Relaxed structures from a DFT study of the etch step *PtCl + *Cl → PtCl2(g) (the Pt is an adatom, and takes Cl from the terrace) on Pt(111) with 5.6 Cl per nm² on its terrace

They can include metastable forms and reference structures, such as a clean host or a free molecule. Learned potentials proposed many of the starting structures, and made any amorphous part.

A slab (Cl7Pt65), relaxed in r2SCAN+rVV10 with the first 32 atoms held:
72
Lattice="11.1024 0 0 -5.5512 9.615 0 0 0 22.5" pbc="T T F"
Pt 0 1.603 6
Pt 2.776 1.603 6
Pt 5.551 1.603 6
Pt 8.327 1.603 6
Pt -1.388 4.006 6
Pt 1.388 4.006 6
Pt 4.163 4.006 6
Pt 6.939 4.006 6
Pt -2.776 6.41 6
Pt 0 6.41 6
Pt 2.776 6.41 6
Pt 5.551 6.41 6
Pt -4.163 8.814 6
Pt -1.388 8.814 6
Pt 1.388 8.814 6
Pt 4.163 8.814 6
Pt 1.388 0.801 8.266
Pt 4.163 0.801 8.266
Pt 6.939 0.801 8.266
Pt 9.715 0.801 8.266
Pt 0 3.205 8.266
Pt 2.776 3.205 8.266
Pt 5.551 3.205 8.266
Pt 8.327 3.205 8.266
Pt -1.388 5.609 8.266
Pt 1.388 5.609 8.266
Pt 4.163 5.609 8.266
Pt 6.939 5.609 8.266
Pt -2.776 8.012 8.266
Pt 0 8.012 8.266
Pt 2.776 8.012 8.266
Pt 5.551 8.012 8.266
Pt 2.787 0.005 10.502
Pt 5.553 0.002 10.52
Pt 8.34 0.011 10.524
Pt 11.085 0.01 10.51
Pt 1.386 2.41 10.494
Pt 6.955 2.411 10.524
Pt 0.004 4.804 10.493
Pt 2.791 4.817 10.46
Pt 5.556 4.787 10.51
Pt 8.326 4.789 10.51
Pt -1.378 7.22 10.502
Pt 4.148 7.226 10.509
Pt 6.937 7.211 10.465
Pt 4.168 2.38 10.598
Pt 1.369 7.228 10.598
Pt -1.376 2.412 10.669
Pt 1.444 4.041 12.739
Pt -2.804 6.44 12.716
Pt -4.153 8.778 12.716
Pt 8.399 1.646 12.834
Pt 2.815 1.66 12.824
Pt 5.508 1.666 12.795
Pt 4.205 4.067 12.814
Pt 6.955 4.057 12.848
Pt 0.068 6.418 12.823
Pt 2.849 6.418 12.812
Pt 5.577 6.426 12.763
Pt 1.42 8.747 12.797
Pt -1.395 8.812 12.816
Pt 4.214 8.805 12.847
Pt 0.019 1.632 12.858
Pt -1.354 4.009 12.857
Cl 6.96 0.813 14.571
Cl -0.928 5.365 14.749
Cl 1.404 1.331 14.753
Pt 2.795 4.823 14.797
Cl 6.805 4.266 15.121
Cl 4.326 8.573 15.121
Cl -1.499 8.75 15.1
Cl 2.578 4.714 16.966

A slab (Cl7Pt65), relaxed in r2SCAN+rVV10 with the first 32 atoms held:
72
Lattice="11.1024 0 0 -5.5512 9.615 0 0 0 22.5" pbc="T T F"
Pt 0 1.603 6
Pt 2.776 1.603 6
Pt 5.551 1.603 6
Pt 8.327 1.603 6
Pt -1.388 4.006 6
Pt 1.388 4.006 6
Pt 4.163 4.006 6
Pt 6.939 4.006 6
Pt -2.776 6.41 6
Pt 0 6.41 6
Pt 2.776 6.41 6
Pt 5.551 6.41 6
Pt -4.163 8.814 6
Pt -1.388 8.814 6
Pt 1.388 8.814 6
Pt 4.163 8.814 6
Pt 1.388 0.801 8.266
Pt 4.163 0.801 8.266
Pt 6.939 0.801 8.266
Pt 9.715 0.801 8.266
Pt 0 3.205 8.266
Pt 2.776 3.205 8.266
Pt 5.551 3.205 8.266
Pt 8.327 3.205 8.266
Pt -1.388 5.609 8.266
Pt 1.388 5.609 8.266
Pt 4.163 5.609 8.266
Pt 6.939 5.609 8.266
Pt -2.776 8.012 8.266
Pt 0 8.012 8.266
Pt 2.776 8.012 8.266
Pt 5.551 8.012 8.266
Pt 0.044 0.014 10.512
Pt 1.403 2.408 10.548
Pt 4.191 2.389 10.494
Pt 6.97 2.422 10.505
Pt -2.759 4.793 10.504
Pt 0.019 4.792 10.468
Pt 2.807 4.785 10.494
Pt -4.143 7.206 10.488
Pt -1.345 7.2 10.529
Pt 4.176 7.169 10.513
Pt 0.002 9.585 10.512
Pt 2.799 9.602 10.487
Pt 2.783 0 10.622
Pt 9.716 2.366 10.564
Pt 5.564 4.806 10.637
Pt 1.421 7.232 10.55
Pt 5.654 1.553 12.685
Pt 4.233 8.785 12.691
Pt 8.491 1.58 12.809
Pt -1.279 3.994 12.788
Pt 1.441 3.987 12.757
Pt -2.682 6.345 12.751
Pt 2.92 6.344 12.807
Pt 5.672 6.305 12.838
Pt 0.036 6.353 12.79
Pt 1.499 8.676 12.814
Pt -4.019 8.777 12.822
Pt 2.905 1.521 12.856
Pt 0.13 1.58 12.875
Pt 7.097 3.934 12.89
Pt 4.309 3.953 12.864
Pt -1.26 8.733 12.896
Cl 7.448 0.496 14.694
Cl 6.003 7.746 14.711
Cl 3.593 2.744 14.797
Pt 1.457 5.594 14.752
Cl 0.011 1.68 15.142
Cl 7.301 4.075 15.149
Cl -1.346 8.617 15.163
Cl 1.615 5.753 16.926

A slab (Cl7Pt65), relaxed in r2SCAN+rVV10 with the first 32 atoms held:
72
Lattice="11.1024 0 0 -5.5512 9.615 0 0 0 22.5" pbc="T T F"
Pt 0 1.603 6
Pt 2.776 1.603 6
Pt 5.551 1.603 6
Pt 8.327 1.603 6
Pt -1.388 4.006 6
Pt 1.388 4.006 6
Pt 4.163 4.006 6
Pt 6.939 4.006 6
Pt -2.776 6.41 6
Pt 0 6.41 6
Pt 2.776 6.41 6
Pt 5.551 6.41 6
Pt -4.163 8.814 6
Pt -1.388 8.814 6
Pt 1.388 8.814 6
Pt 4.163 8.814 6
Pt 1.388 0.801 8.266
Pt 4.163 0.801 8.266
Pt 6.939 0.801 8.266
Pt 9.715 0.801 8.266
Pt 0 3.205 8.266
Pt 2.776 3.205 8.266
Pt 5.551 3.205 8.266
Pt 8.327 3.205 8.266
Pt -1.388 5.609 8.266
Pt 1.388 5.609 8.266
Pt 4.163 5.609 8.266
Pt 6.939 5.609 8.266
Pt -2.776 8.012 8.266
Pt 0 8.012 8.266
Pt 2.776 8.012 8.266
Pt 5.551 8.012 8.266
Pt 0.035 0.023 10.509
Pt 4.197 2.398 10.522
Pt 6.957 2.42 10.485
Pt -2.766 4.808 10.479
Pt -0.012 4.782 10.51
Pt 2.799 4.79 10.498
Pt -4.165 7.222 10.477
Pt -1.346 7.216 10.516
Pt 1.416 7.228 10.53
Pt 4.165 7.172 10.517
Pt -0.006 9.6 10.513
Pt 2.793 9.611 10.468
Pt 2.772 0.019 10.625
Pt -1.379 2.387 10.551
Pt 1.403 2.418 10.558
Pt 5.559 4.807 10.679
Pt 5.6 1.607 12.712
Pt 8.467 1.612 12.729
Pt -2.722 6.433 12.7
Pt 4.204 8.813 12.691
Pt 1.428 4.025 12.771
Pt 7.018 4.022 12.847
Pt -1.297 4.066 12.827
Pt 0.026 6.41 12.789
Pt 2.895 6.386 12.817
Pt 1.468 8.702 12.77
Pt -4.065 8.818 12.832
Pt 0.099 1.605 12.879
Pt 2.857 1.564 12.875
Pt 4.255 3.999 12.913
Pt 5.627 6.372 12.872
Pt -1.302 8.78 12.885
Cl 7.157 0.716 14.587
Cl 3.527 2.786 14.842
Cl 8.372 4.109 14.816
Pt 1.433 5.642 14.761
Cl 6.073 7.718 14.769
Cl -0.005 1.598 15.148
Cl -1.383 8.629 15.154
Cl 1.503 5.82 16.942

A slab (Cl5Pt64), relaxed in r2SCAN+rVV10 with the first 32 atoms held:
69
Lattice="11.1024 0 0 -5.5512 9.615 0 0 0 22.5" pbc="T T F"
Pt 0 1.603 6
Pt 2.776 1.603 6
Pt 5.551 1.603 6
Pt 8.327 1.603 6
Pt -1.388 4.006 6
Pt 1.388 4.006 6
Pt 4.163 4.006 6
Pt 6.939 4.006 6
Pt -2.776 6.41 6
Pt 0 6.41 6
Pt 2.776 6.41 6
Pt 5.551 6.41 6
Pt -4.163 8.814 6
Pt -1.388 8.814 6
Pt 1.388 8.814 6
Pt 4.163 8.814 6
Pt 1.388 0.801 8.266
Pt 4.163 0.801 8.266
Pt 6.939 0.801 8.266
Pt 9.715 0.801 8.266
Pt 0 3.205 8.266
Pt 2.776 3.205 8.266
Pt 5.551 3.205 8.266
Pt 8.327 3.205 8.266
Pt -1.388 5.609 8.266
Pt 1.388 5.609 8.266
Pt 4.163 5.609 8.266
Pt 6.939 5.609 8.266
Pt -2.776 8.012 8.266
Pt 0 8.012 8.266
Pt 2.776 8.012 8.266
Pt 5.551 8.012 8.266
Pt -0.001 0.034 10.515
Pt 2.762 0.009 10.549
Pt 5.531 0.015 10.532
Pt 1.379 2.424 10.515
Pt 4.184 2.41 10.534
Pt 6.927 2.414 10.498
Pt -2.776 4.809 10.489
Pt -0.031 4.797 10.542
Pt 2.763 4.807 10.485
Pt -1.376 7.233 10.498
Pt 1.38 7.248 10.53
Pt 4.152 7.206 10.486
Pt 6.922 7.229 10.484
Pt 2.786 9.61 10.507
Pt 9.699 2.403 10.56
Pt 5.565 4.824 10.597
Pt 8.389 1.675 12.729
Pt -2.765 6.478 12.698
Pt 4.093 8.85 12.732
Pt 2.748 1.704 12.801
Pt 5.446 1.7 12.801
Pt 4.077 4.042 12.835
Pt -1.34 4.132 12.848
Pt 1.395 4.072 12.828
Pt 6.905 4.072 12.825
Pt 0.018 6.419 12.807
Pt 2.751 6.386 12.788
Pt 5.509 6.359 12.791
Pt 1.368 8.732 12.792
Pt -4.095 8.904 12.753
Pt 0.033 1.687 12.861
Pt -1.376 8.848 12.853
Cl 6.966 0.834 14.552
Cl 5.569 7.967 14.577
Cl 8.293 4.15 14.792
Cl 0.118 1.76 15.141
Cl -1.565 8.614 15.12

A slab (Cl5Pt64), relaxed in r2SCAN+rVV10 with the first 32 atoms held:
69
Lattice="11.1024 0 0 -5.5512 9.615 0 0 0 22.5" pbc="T T F"
Pt 0 1.603 6
Pt 2.776 1.603 6
Pt 5.551 1.603 6
Pt 8.327 1.603 6
Pt -1.388 4.006 6
Pt 1.388 4.006 6
Pt 4.163 4.006 6
Pt 6.939 4.006 6
Pt -2.776 6.41 6
Pt 0 6.41 6
Pt 2.776 6.41 6
Pt 5.551 6.41 6
Pt -4.163 8.814 6
Pt -1.388 8.814 6
Pt 1.388 8.814 6
Pt 4.163 8.814 6
Pt 1.388 0.801 8.266
Pt 4.163 0.801 8.266
Pt 6.939 0.801 8.266
Pt 9.715 0.801 8.266
Pt 0 3.205 8.266
Pt 2.776 3.205 8.266
Pt 5.551 3.205 8.266
Pt 8.327 3.205 8.266
Pt -1.388 5.609 8.266
Pt 1.388 5.609 8.266
Pt 4.163 5.609 8.266
Pt 6.939 5.609 8.266
Pt -2.776 8.012 8.266
Pt 0 8.012 8.266
Pt 2.776 8.012 8.266
Pt 5.551 8.012 8.266
Pt 5.563 0.001 10.504
Pt 1.346 2.372 10.535
Pt 4.153 2.391 10.479
Pt 9.7 2.407 10.527
Pt -0.007 4.797 10.486
Pt 2.767 4.806 10.48
Pt 5.535 4.8 10.493
Pt 8.306 4.795 10.501
Pt -1.392 7.208 10.478
Pt -2.794 9.611 10.498
Pt 2.764 9.591 10.523
Pt 5.542 9.592 10.531
Pt 6.952 2.406 10.594
Pt 1.37 7.203 10.555
Pt 4.183 7.213 10.597
Pt 6.939 7.202 10.551
Pt -1.407 3.907 12.743
Pt -2.843 6.449 12.708
Pt -1.414 8.83 12.736
Pt 0.082 1.624 12.803
Pt 2.783 1.6 12.801
Pt 5.444 1.572 12.813
Pt 8.197 1.598 12.812
Pt 4.076 3.939 12.773
Pt 6.833 3.925 12.831
Pt 1.401 3.993 12.776
Pt 2.745 6.323 12.826
Pt 0.062 6.417 12.754
Pt 4.122 8.701 12.814
Pt -4.174 8.821 12.848
Pt 5.442 6.348 12.863
Pt 1.337 8.799 12.864
Cl 9.687 0.814 14.569
Cl -1.374 5.594 14.56
Cl 6.202 5.159 14.805
Cl -3.874 8.831 15.115
Cl 1.099 8.783 15.137

A slab (Cl5Pt64), relaxed in r2SCAN+rVV10 with the first 32 atoms held:
69
Lattice="11.1024 0 0 -5.5512 9.615 0 0 0 22.5" pbc="T T F"
Pt 0 1.603 6
Pt 2.776 1.603 6
Pt 5.551 1.603 6
Pt 8.327 1.603 6
Pt -1.388 4.006 6
Pt 1.388 4.006 6
Pt 4.163 4.006 6
Pt 6.939 4.006 6
Pt -2.776 6.41 6
Pt 0 6.41 6
Pt 2.776 6.41 6
Pt 5.551 6.41 6
Pt -4.163 8.814 6
Pt -1.388 8.814 6
Pt 1.388 8.814 6
Pt 4.163 8.814 6
Pt 1.388 0.801 8.266
Pt 4.163 0.801 8.266
Pt 6.939 0.801 8.266
Pt 9.715 0.801 8.266
Pt 0 3.205 8.266
Pt 2.776 3.205 8.266
Pt 5.551 3.205 8.266
Pt 8.327 3.205 8.266
Pt -1.388 5.609 8.266
Pt 1.388 5.609 8.266
Pt 4.163 5.609 8.266
Pt 6.939 5.609 8.266
Pt -2.776 8.012 8.266
Pt 0 8.012 8.266
Pt 2.776 8.012 8.266
Pt 5.551 8.012 8.266
Pt 0.016 0.021 10.535
Pt -1.381 2.396 10.481
Pt 1.411 2.389 10.503
Pt 4.175 2.409 10.489
Pt 6.954 2.419 10.471
Pt -2.752 4.805 10.544
Pt 0.01 4.805 10.468
Pt 2.772 4.794 10.525
Pt -4.147 7.203 10.527
Pt -1.41 7.219 10.522
Pt 1.397 7.221 10.484
Pt 4.192 7.221 10.49
Pt 0.009 9.61 10.482
Pt 5.527 4.824 10.583
Pt 2.784 9.579 10.593
Pt 2.79 -0.001 10.654
Pt 5.63 1.622 12.719
Pt 1.463 4.08 12.731
Pt 0.042 6.388 12.697
Pt 2.805 6.441 12.747
Pt 0.014 1.548 12.755
Pt 2.843 1.601 12.844
Pt 8.334 1.659 12.783
Pt -1.444 4.044 12.755
Pt 6.962 3.978 12.82
Pt 5.564 6.336 12.803
Pt -4.078 8.834 12.839
Pt 1.432 8.865 12.849
Pt 4.1 8.851 12.82
Pt 4.253 4.004 12.87
Pt -2.752 6.419 12.865
Pt -1.343 8.841 12.855
Cl -0.024 3.211 14.592
Cl 5.517 8.057 14.623
Cl 3.522 2.795 14.834
Cl 0.062 8.616 14.804
Cl -2.684 6.234 15.145

A slab (Cl7Pt65), relaxed in r2SCAN+rVV10 with the first 32 atoms held:
72
Lattice="11.1024 0 0 -5.5512 9.615 0 0 0 22.5" pbc="T T F"
Pt 0 1.603 6
Pt 2.776 1.603 6
Pt 5.551 1.603 6
Pt 8.327 1.603 6
Pt -1.388 4.006 6
Pt 1.388 4.006 6
Pt 4.163 4.006 6
Pt 6.939 4.006 6
Pt -2.776 6.41 6
Pt 0 6.41 6
Pt 2.776 6.41 6
Pt 5.551 6.41 6
Pt -4.163 8.814 6
Pt -1.388 8.814 6
Pt 1.388 8.814 6
Pt 4.163 8.814 6
Pt 1.388 0.801 8.266
Pt 4.163 0.801 8.266
Pt 6.939 0.801 8.266
Pt 9.715 0.801 8.266
Pt 0 3.205 8.266
Pt 2.776 3.205 8.266
Pt 5.551 3.205 8.266
Pt 8.327 3.205 8.266
Pt -1.388 5.609 8.266
Pt 1.388 5.609 8.266
Pt 4.163 5.609 8.266
Pt 6.939 5.609 8.266
Pt -2.776 8.012 8.266
Pt 0 8.012 8.266
Pt 2.776 8.012 8.266
Pt 5.551 8.012 8.266
Pt 6.939 2.42 10.445
Pt 2.794 0.013 10.465
Pt 5.554 0.01 10.542
Pt 11.08 0.025 10.46
Pt -1.372 2.44 10.501
Pt 4.146 2.426 10.486
Pt -2.77 4.819 10.531
Pt 5.541 4.834 10.486
Pt -4.155 7.209 10.476
Pt 1.371 7.206 10.508
Pt 2.756 9.596 10.505
Pt 1.381 2.42 10.609
Pt -0.005 4.815 10.582
Pt 2.778 4.819 10.551
Pt -1.386 7.213 10.65
Pt 4.159 7.224 10.628
Pt -4.182 8.862 12.649
Pt 5.566 1.585 12.695
Pt 8.314 1.661 12.68
Pt 7.012 4.069 12.689
Pt 0.008 1.647 12.827
Pt 2.737 1.636 12.801
Pt 4.092 4.097 12.752
Pt 5.522 6.487 12.825
Pt 4.171 8.849 12.831
Pt 1.397 8.878 12.843
Pt 1.366 4.042 12.893
Pt -1.369 4.069 12.895
Pt -2.758 6.494 12.873
Pt -0.001 6.478 12.898
Pt 2.77 6.501 12.86
Pt -1.423 8.822 12.856
Cl 5.54 3.245 14.558
Cl 3.406 0.423 14.812
Cl 10.308 0.471 14.799
Cl 6.89 6.522 14.804
Cl -1.771 3.905 15.138
Pt 1.456 6.423 15.131
Cl 1.344 8.686 15.233
Cl 1.658 4.171 15.266

A slab (Cl7Pt65), relaxed in r2SCAN+rVV10 with the first 32 atoms held:
72
Lattice="11.1024 0 0 -5.5512 9.615 0 0 0 22.5" pbc="T T F"
Pt 0 1.603 6
Pt 2.776 1.603 6
Pt 5.551 1.603 6
Pt 8.327 1.603 6
Pt -1.388 4.006 6
Pt 1.388 4.006 6
Pt 4.163 4.006 6
Pt 6.939 4.006 6
Pt -2.776 6.41 6
Pt 0 6.41 6
Pt 2.776 6.41 6
Pt 5.551 6.41 6
Pt -4.163 8.814 6
Pt -1.388 8.814 6
Pt 1.388 8.814 6
Pt 4.163 8.814 6
Pt 1.388 0.801 8.266
Pt 4.163 0.801 8.266
Pt 6.939 0.801 8.266
Pt 9.715 0.801 8.266
Pt 0 3.205 8.266
Pt 2.776 3.205 8.266
Pt 5.551 3.205 8.266
Pt 8.327 3.205 8.266
Pt -1.388 5.609 8.266
Pt 1.388 5.609 8.266
Pt 4.163 5.609 8.266
Pt 6.939 5.609 8.266
Pt -2.776 8.012 8.266
Pt 0 8.012 8.266
Pt 2.776 8.012 8.266
Pt 5.551 8.012 8.266
Pt 0.023 0.014 10.493
Pt 2.777 0.017 10.517
Pt 5.565 0.022 10.508
Pt 8.319 0.024 10.501
Pt -1.381 2.414 10.471
Pt 4.178 2.425 10.519
Pt -2.776 4.836 10.469
Pt 0.028 4.837 10.477
Pt 5.555 4.807 10.509
Pt -4.147 7.236 10.51
Pt 1.393 7.234 10.492
Pt 4.146 7.206 10.49
Pt 1.393 2.408 10.592
Pt 6.953 2.427 10.642
Pt 2.782 4.797 10.555
Pt -1.39 7.237 10.619
Pt -1.331 4.084 12.676
Pt 5.561 6.483 12.728
Pt 4.205 8.838 12.708
Pt 0.022 1.68 12.809
Pt 2.738 1.695 12.784
Pt 5.629 1.708 12.821
Pt 8.349 1.708 12.841
Pt 1.416 4.084 12.847
Pt 6.985 4.082 12.839
Pt 0.039 6.492 12.814
Pt 2.827 6.508 12.812
Pt -1.365 8.808 12.793
Pt -4.164 8.852 12.83
Pt 1.453 8.914 12.802
Pt 4.191 4.114 12.859
Pt -2.7 6.453 12.853
Cl 4.194 0.849 14.583
Cl 9.702 1.52 14.783
Cl 7.689 5.287 14.805
Cl 4.4 4.23 15.139
Pt 1.349 6.41 15.073
Cl -4.312 8.772 15.114
Cl 1.005 4.175 15.208
Cl 1.559 8.66 15.197

A slab (Cl7Pt65), relaxed in r2SCAN+rVV10 with the first 32 atoms held:
72
Lattice="11.1024 0 0 -5.5512 9.615 0 0 0 22.5" pbc="T T F"
Pt 0 1.603 6
Pt 2.776 1.603 6
Pt 5.551 1.603 6
Pt 8.327 1.603 6
Pt -1.388 4.006 6
Pt 1.388 4.006 6
Pt 4.163 4.006 6
Pt 6.939 4.006 6
Pt -2.776 6.41 6
Pt 0 6.41 6
Pt 2.776 6.41 6
Pt 5.551 6.41 6
Pt -4.163 8.814 6
Pt -1.388 8.814 6
Pt 1.388 8.814 6
Pt 4.163 8.814 6
Pt 1.388 0.801 8.266
Pt 4.163 0.801 8.266
Pt 6.939 0.801 8.266
Pt 9.715 0.801 8.266
Pt 0 3.205 8.266
Pt 2.776 3.205 8.266
Pt 5.551 3.205 8.266
Pt 8.327 3.205 8.266
Pt -1.388 5.609 8.266
Pt 1.388 5.609 8.266
Pt 4.163 5.609 8.266
Pt 6.939 5.609 8.266
Pt -2.776 8.012 8.266
Pt 0 8.012 8.266
Pt 2.776 8.012 8.266
Pt 5.551 8.012 8.266
Pt 0.025 0.026 10.515
Pt 2.783 0.036 10.478
Pt 5.541 0.02 10.541
Pt 8.32 0.023 10.496
Pt -1.378 2.429 10.478
Pt 4.158 2.447 10.483
Pt 6.9 2.423 10.52
Pt -2.768 4.849 10.515
Pt 2.759 4.843 10.494
Pt -1.354 7.224 10.492
Pt 1.399 7.24 10.497
Pt 6.913 7.233 10.512
Pt 1.386 2.423 10.621
Pt -0.017 4.805 10.573
Pt 5.591 4.839 10.555
Pt 4.157 7.251 10.598
Pt 8.328 1.709 12.684
Pt 4.148 4.149 12.738
Pt -2.76 6.446 12.714
Pt -4.186 8.931 12.727
Pt -1.31 8.935 12.725
Pt 0.046 1.718 12.845
Pt 2.799 1.74 12.818
Pt 5.602 1.794 12.831
Pt -1.313 4.125 12.822
Pt 6.906 4.148 12.842
Pt 0.017 6.545 12.799
Pt 2.786 6.531 12.825
Pt 4.174 8.877 12.818
Pt 1.422 8.973 12.824
Pt 1.424 4.107 12.872
Pt 5.529 6.502 12.907
Cl -2.708 8.129 14.586
Cl 10.21 0.636 14.776
Cl 4.219 1.782 14.809
Cl 8.368 3.867 14.764
Pt 1.395 6.509 15.083
Cl 5.391 6.379 15.182
Cl 1.356 8.769 15.203
Cl 1.438 4.253 15.258
